Relaxed point defects in Eu2Mo3O12 (C2/c)

Each is one defect in a periodic cell, named by the atoms that it adds and removes. Nearby atoms may have rearranged, and its site needn't be the most stable one. Unless it was free, the lattice is the bulk crystal's, which may come from another functional.

One Mo vacancy (Eu12Mo17O72, net moment 70 μB), relaxed in r2SCAN+U:
101
Lattice="0 -11.3721 0 -11.311 5.686 -0.0258 -18.8534 11.3721 -11.0335" pbc="T T T"
O -23.777 5.204 -10.557
O -23.186 2.402 -10.518
O -27.002 8.33 -10.506
O -20.166 10.979 -10.457
Mo -25.479 4.521 -10.375
O -19.522 8.39 -10.394
Mo -21.615 9.905 -10.208
O -27.079 5.381 -10.091
Eu -21.756 4.165 -10.046
Eu -25.278 9.916 -9.992
Eu -17.946 10.102 -9.981
O -23.119 10.814 -9.971
O -20.04 2.466 -9.803
O -27.905 13.833 -9.786
O -17.79 4.253 -9.719
O -23.841 8.029 -9.748
O -26.557 11.63 -9.029
O -25.337 3.638 -8.87
O -17.488 3.581 -8.765
O -21.457 9.069 -8.669
O -22.111 6.014 -8.556
O -18.426 0.517 -8.519
Mo -19.838 1.512 -8.265
Mo -23.464 7.086 -8.252
Mo -16.317 7.149 -8.289
O -24.914 6.153 -7.991
O -21.208 11.853 -7.953
O -21.772 3.333 -7.835
O -17.741 6.269 -7.82
O -14.247 3.595 -7.718
O -18.035 9.214 -7.748
O -15.574 7.971 -6.868
O -19.353 2.445 -6.797
O -11.814 2.337 -6.732
Eu -14.132 -1.4 -6.548
O -16.327 -0.406 -6.548
O -20.18 5.226 -6.547
O -12.562 5.308 -6.52
Eu -21.656 9.983 -6.496
Mo -21.658 4.275 -6.334
Eu -17.959 4.355 -6.307
Mo -17.876 -1.262 -6.238
Mo -14.12 4.442 -6.181
O -12.579 -3.205 -6.081
O -15.778 5.255 -6.07
O -11.903 -0.499 -6.05
O -19.499 -0.438 -6.013
O -16.409 2.516 -6.026
O -20.141 8.192 -6.005
O -10.033 -2.501 -4.979
O -14.446 0.49 -5.041
O -13.815 3.24 -4.961
O -10.691 6.162 -4.979
O -17.572 8.911 -5.007
O -18.324 6.179 -4.857
Mo -16.066 1.318 -4.799
Mo -12.327 6.962 -4.847
Mo -8.576 1.42 -4.64
O -13.898 6.092 -4.566
Eu -8.508 -4.287 -4.458
O -17.6 0.427 -4.498
Eu -12.288 1.402 -4.522
Eu -16.076 7.118 -4.545
O -14.591 -2.368 -4.326
O -10.057 0.502 -4.349
O -10.777 3.32 -4.269
O -18.363 3.359 -4.166
O -12.218 -3.552 -3.309
O -15.872 2.178 -3.28
O -12.728 -0.514 -3.146
O -8.389 2.337 -3.133
O -9.011 -6.119 -3.012
O -5.255 -0.392 -3.018
Mo -14.114 -1.506 -2.811
Mo -10.371 4.197 -2.741
Mo -6.611 -1.423 -2.64
O -4.111 -6.114 -2.38
O -11.762 5.193 -2.408
O -10.462 -1.603 -2.279
O -12.275 2.169 -2.289
O -4.91 2.277 -2.283
O -8.537 -3.551 -2.171
O -8.003 -0.456 -2.192
O -2.411 -8.096 -1.265
O -10.834 -2.128 -1.26
O -6.092 -2.371 -1.2
O -3.186 0.42 -1.166
O -9.987 3.364 -1.18
Eu -12.335 -4.348 -1.051
Eu -4.593 -4.279 -0.992
O -6.8 -5.189 -0.872
Eu -8.406 1.542 -0.928
Mo -4.671 1.325 -0.822
Mo -12.108 1.491 -0.662
Mo -8.409 -4.342 -0.606
O -10.593 0.607 -0.602
O -6.912 3.305 -0.551
O -3.039 -2.578 -0.516
O -6.24 0.464 -0.45
O -10.121 -4.976 -0.417
O -2.181 -5.297 -0.283
